Relaxed structures from a DFT study of aniline adsorbed on bare Ge(100), with buckled dimers (p(2×2))

They can include metastable forms and reference structures, such as a clean host or a free molecule. Learned potentials proposed many of the starting structures, and made any amorphous part.

A slab (C6Ge56H23N), relaxed in r2SCAN+rVV10 with the first 32 atoms held:
86
Lattice="11.3135 0 0 0 11.3135 0 0 0 31" pbc="T T F"
H 3.683 0.842 5.007
H 9.322 0.855 5
H 4.815 1.974 5.007
H 10.459 1.992 5
H 0.855 3.665 5
H 6.498 3.683 5.007
H 1.992 4.802 5
H 7.63 4.815 5.007
H 3.665 6.511 5
H 9.34 6.498 5.007
H 4.802 7.649 5
H 10.472 7.63 5.007
H 0.842 9.34 5.007
H 6.511 9.322 5
H 1.974 10.472 5.007
H 7.649 10.459 5
Ge 2.828 0 5.938
Ge 8.485 0 5.938
Ge 0 2.828 5.938
Ge 5.657 2.828 5.938
Ge 2.828 5.657 5.938
Ge 8.485 5.657 5.938
Ge 0 8.485 5.938
Ge 5.657 8.485 5.938
Ge 1.414 1.414 7.353
Ge 7.071 1.414 7.353
Ge 4.243 4.243 7.353
Ge 9.899 4.243 7.353
Ge 1.414 7.071 7.353
Ge 7.071 7.071 7.353
Ge 4.243 9.899 7.353
Ge 9.899 9.899 7.353
Ge 11.307 0.006 8.763
Ge 8.512 2.8 8.757
Ge 2.797 2.862 8.76
Ge 0.019 5.642 8.759
Ge 5.636 5.678 8.761
Ge 2.869 8.443 8.765
Ge 8.452 8.518 8.761
Ge 5.677 11.293 8.757
Ge 4.242 1.421 10.075
Ge 7.077 4.238 10.084
Ge 9.896 7.083 10.082
Ge 1.436 9.877 10.096
Ge 9.906 1.405 10.245
Ge 1.42 4.275 10.261
Ge 4.255 7.059 10.279
Ge 7.043 9.895 10.264
Ge 2.825 0.028 11.458
Ge 5.596 2.886 11.461
Ge 8.429 5.721 11.455
Ge 11.284 8.503 11.476
Ge 0.014 2.821 11.683
Ge 8.496 11.298 11.693
Ge 2.842 5.648 11.757
Ge 5.668 8.471 11.754
Ge 1.566 1.44 13.026
Ge 7.002 1.465 13.01
Ge 9.847 4.315 13
Ge 4.323 4.178 13.12
Ge 7.134 6.989 13.113
Ge 1.456 7.254 13.056
Ge 9.869 9.756 13.062
Ge 4.063 9.859 13.051
Ge 4.839 0.714 13.837
Ge 10.599 6.474 13.836
Ge 7.663 3.651 13.883
Ge 0.62 10.707 14.001
Ge 3.233 2.455 14.618
Ge 5.984 5.333 14.642
Ge 8.85 8.065 14.626
Ge 2.369 8.951 14.665
N 0.193 0.006 16.03
H 0.372 2.656 16.186
H 1.083 0.402 16.328
C 10.423 0.918 16.269
C 10.676 2.283 16.324
C 9.134 0.417 16.422
H 8.953 10.662 16.351
H 0.059 10.439 16.523
C 9.622 3.155 16.574
H 9.812 4.22 16.635
C 8.092 1.297 16.671
H 7.088 0.911 16.804
C 8.33 2.667 16.757
H 7.519 3.349 16.983

A slab (C6Ge56H23N), relaxed in r2SCAN+rVV10 with the first 32 atoms held:
86
Lattice="11.3135 0 0 0 11.3135 0 0 0 31" pbc="T T F"
H 3.683 0.842 5.007
H 9.322 0.855 5
H 4.815 1.974 5.007
H 10.459 1.992 5
H 0.855 3.665 5
H 6.498 3.683 5.007
H 1.992 4.802 5
H 7.63 4.815 5.007
H 3.665 6.511 5
H 9.34 6.498 5.007
H 4.802 7.649 5
H 10.472 7.63 5.007
H 0.842 9.34 5.007
H 6.511 9.322 5
H 1.974 10.472 5.007
H 7.649 10.459 5
Ge 2.828 0 5.938
Ge 8.485 0 5.938
Ge 0 2.828 5.938
Ge 5.657 2.828 5.938
Ge 2.828 5.657 5.938
Ge 8.485 5.657 5.938
Ge 0 8.485 5.938
Ge 5.657 8.485 5.938
Ge 1.414 1.414 7.353
Ge 7.071 1.414 7.353
Ge 4.243 4.243 7.353
Ge 9.899 4.243 7.353
Ge 1.414 7.071 7.353
Ge 7.071 7.071 7.353
Ge 4.243 9.899 7.353
Ge 9.899 9.899 7.353
Ge 11.287 0.029 8.763
Ge 8.519 2.798 8.766
Ge 2.789 2.863 8.759
Ge 0.025 5.624 8.764
Ge 5.641 5.668 8.759
Ge 2.854 8.458 8.754
Ge 8.47 8.507 8.758
Ge 5.673 11.301 8.76
Ge 4.228 1.427 10.081
Ge 7.091 4.248 10.094
Ge 9.904 7.066 10.088
Ge 1.427 9.905 10.074
Ge 4.227 7.044 10.243
Ge 7.083 9.914 10.241
Ge 9.922 1.433 10.28
Ge 1.389 4.22 10.282
Ge 2.778 0.053 11.463
Ge 5.654 2.837 11.463
Ge 8.528 5.626 11.482
Ge 0.014 8.499 11.45
Ge 8.49 0.003 11.71
Ge 2.817 5.648 11.72
Ge 5.655 8.476 11.651
Ge 11.306 2.828 11.803
Ge 7.099 1.572 13.034
Ge 7.108 7.015 13.023
Ge 4.179 9.932 12.994
Ge 10.062 9.911 13.005
Ge 1.496 1.331 13.118
Ge 4.169 4.059 13.071
Ge 9.825 4.345 13.112
Ge 1.225 7.001 13.059
Ge 2.023 9.17 13.835
Ge 4.951 0.75 13.885
Ge 6.339 4.853 13.85
Ge 9.195 7.839 14.016
Ge 8.097 3.257 14.603
Ge 0.413 10.911 14.607
Ge 3.187 2.381 14.679
Ge 10.87 6.031 14.668
N 8.742 8.558 16.014
H 8.47 11.215 16.063
H 9.561 9.134 16.207
C 7.527 9.289 16.239
C 7.543 10.676 16.234
H 6.342 7.503 16.426
C 6.339 8.588 16.443
C 6.359 0.057 16.474
H 6.384 1.141 16.514
H 8.801 7.724 16.593
C 5.166 9.287 16.677
C 5.171 10.68 16.703
H 4.244 8.743 16.845
H 4.257 11.226 16.905

A slab (C6Ge56H23N), relaxed in r2SCAN+rVV10 with the first 32 atoms held:
86
Lattice="11.3135 0 0 0 11.3135 0 0 0 31" pbc="T T F"
H 3.683 0.842 5.007
H 9.322 0.855 5
H 4.815 1.974 5.007
H 10.459 1.992 5
H 0.855 3.665 5
H 6.498 3.683 5.007
H 1.992 4.802 5
H 7.63 4.815 5.007
H 3.665 6.511 5
H 9.34 6.498 5.007
H 4.802 7.649 5
H 10.472 7.63 5.007
H 0.842 9.34 5.007
H 6.511 9.322 5
H 1.974 10.472 5.007
H 7.649 10.459 5
Ge 2.828 0 5.938
Ge 8.485 0 5.938
Ge 0 2.828 5.938
Ge 5.657 2.828 5.938
Ge 2.828 5.657 5.938
Ge 8.485 5.657 5.938
Ge 0 8.485 5.938
Ge 5.657 8.485 5.938
Ge 1.414 1.414 7.353
Ge 7.071 1.414 7.353
Ge 4.243 4.243 7.353
Ge 9.899 4.243 7.353
Ge 1.414 7.071 7.353
Ge 7.071 7.071 7.353
Ge 4.243 9.899 7.353
Ge 9.899 9.899 7.353
Ge 11.302 0.009 8.761
Ge 8.525 2.783 8.76
Ge 2.786 2.872 8.763
Ge 0.017 5.647 8.755
Ge 5.648 5.663 8.761
Ge 2.871 8.438 8.758
Ge 8.442 8.531 8.762
Ge 5.663 11.307 8.759
Ge 4.228 1.44 10.087
Ge 7.086 4.213 10.082
Ge 9.888 7.089 10.069
Ge 1.432 9.874 10.077
Ge 9.917 1.394 10.264
Ge 1.391 4.263 10.266
Ge 4.26 7.048 10.261
Ge 7.051 9.931 10.263
Ge 8.492 5.663 11.432
Ge 5.632 2.846 11.482
Ge 11.303 8.492 11.47
Ge 2.824 11.31 11.455
Ge 8.47 0.022 11.734
Ge 11.298 2.837 11.723
Ge 2.825 5.655 11.727
Ge 5.658 8.489 11.706
Ge 1.56 1.442 13.044
Ge 7.232 7.069 12.978
Ge 4.101 9.882 13.044
Ge 7.099 1.605 13.08
Ge 4.214 4.092 13.062
Ge 9.723 4.225 13.054
Ge 1.442 7.23 13.059
Ge 9.851 9.752 13.069
Ge 4.958 0.717 13.826
Ge 10.609 6.361 13.825
Ge 0.682 10.626 13.851
Ge 6.266 5.059 14.02
Ge 8.894 8.02 14.627
Ge 2.392 8.944 14.646
Ge 3.258 2.378 14.656
Ge 8.034 3.308 14.703
H 5.249 6.86 15.601
N 5.688 5.983 15.876
H 3.063 6.312 16.144
H 6.571 6.215 16.328
C 4.82 5.222 16.736
C 3.46 5.501 16.748
H 6.41 3.967 17.452
C 5.348 4.186 17.495
C 2.619 4.736 17.546
H 1.557 4.949 17.556
C 4.497 3.431 18.29
C 3.134 3.703 18.318
H 4.903 2.621 18.883
H 2.474 3.104 18.933

A slab (C6Ge56H23N), relaxed in r2SCAN+rVV10 with the first 32 atoms held:
86
Lattice="11.3135 0 0 0 11.3135 0 0 0 31" pbc="T T F"
H 3.683 0.842 5.007
H 9.322 0.855 5
H 4.815 1.974 5.007
H 10.459 1.992 5
H 0.855 3.665 5
H 6.498 3.683 5.007
H 1.992 4.802 5
H 7.63 4.815 5.007
H 3.665 6.511 5
H 9.34 6.498 5.007
H 4.802 7.649 5
H 10.472 7.63 5.007
H 0.842 9.34 5.007
H 6.511 9.322 5
H 1.974 10.472 5.007
H 7.649 10.459 5
Ge 2.828 0 5.938
Ge 8.485 0 5.938
Ge 0 2.828 5.938
Ge 5.657 2.828 5.938
Ge 2.828 5.657 5.938
Ge 8.485 5.657 5.938
Ge 0 8.485 5.938
Ge 5.657 8.485 5.938
Ge 1.414 1.414 7.353
Ge 7.071 1.414 7.353
Ge 4.243 4.243 7.353
Ge 9.899 4.243 7.353
Ge 1.414 7.071 7.353
Ge 7.071 7.071 7.353
Ge 4.243 9.899 7.353
Ge 9.899 9.899 7.353
Ge 11.308 0.006 8.762
Ge 8.535 2.777 8.755
Ge 2.784 2.872 8.761
Ge 0.007 5.65 8.763
Ge 5.645 5.67 8.757
Ge 2.868 8.444 8.758
Ge 8.441 8.528 8.763
Ge 5.668 11.306 8.759
Ge 4.22 1.43 10.079
Ge 7.099 4.223 10.06
Ge 9.892 7.108 10.088
Ge 1.441 9.879 10.088
Ge 9.919 1.386 10.266
Ge 1.388 4.261 10.264
Ge 4.256 7.053 10.257
Ge 7.046 9.92 10.265
Ge 5.656 2.845 11.444
Ge 8.489 5.654 11.444
Ge 2.825 0.012 11.47
Ge 11.303 8.515 11.485
Ge 0.004 2.814 11.725
Ge 2.807 5.677 11.716
Ge 5.632 8.498 11.719
Ge 8.484 11.306 11.729
Ge 1.561 1.403 13.041
Ge 7.075 1.567 13.033
Ge 4.199 4.102 13.03
Ge 9.742 4.206 13.042
Ge 7.206 7.091 13.019
Ge 1.437 7.248 13.067
Ge 9.885 9.757 13.072
Ge 4.052 9.856 13.08
Ge 4.931 0.692 13.817
Ge 6.327 4.971 13.836
Ge 10.617 6.344 13.814
Ge 0.607 10.706 14.127
Ge 3.263 2.397 14.609
Ge 8.024 3.284 14.634
Ge 8.917 8.006 14.603
Ge 2.377 8.908 14.732
H 8.699 0.722 15.505
H 11.009 1.396 15.698
H 8.153 10.502 16.079
N 8.872 11.207 16.056
C 11.216 0.44 16.171
C 10.11 10.913 16.496
H 1.929 0.972 16.675
C 1.134 0.256 16.851
C 10.346 9.781 17.302
H 9.527 9.104 17.511
C 1.326 10.486 17.675
C 0.271 9.585 17.875
H 2.281 10.325 18.157
H 0.422 8.721 18.511
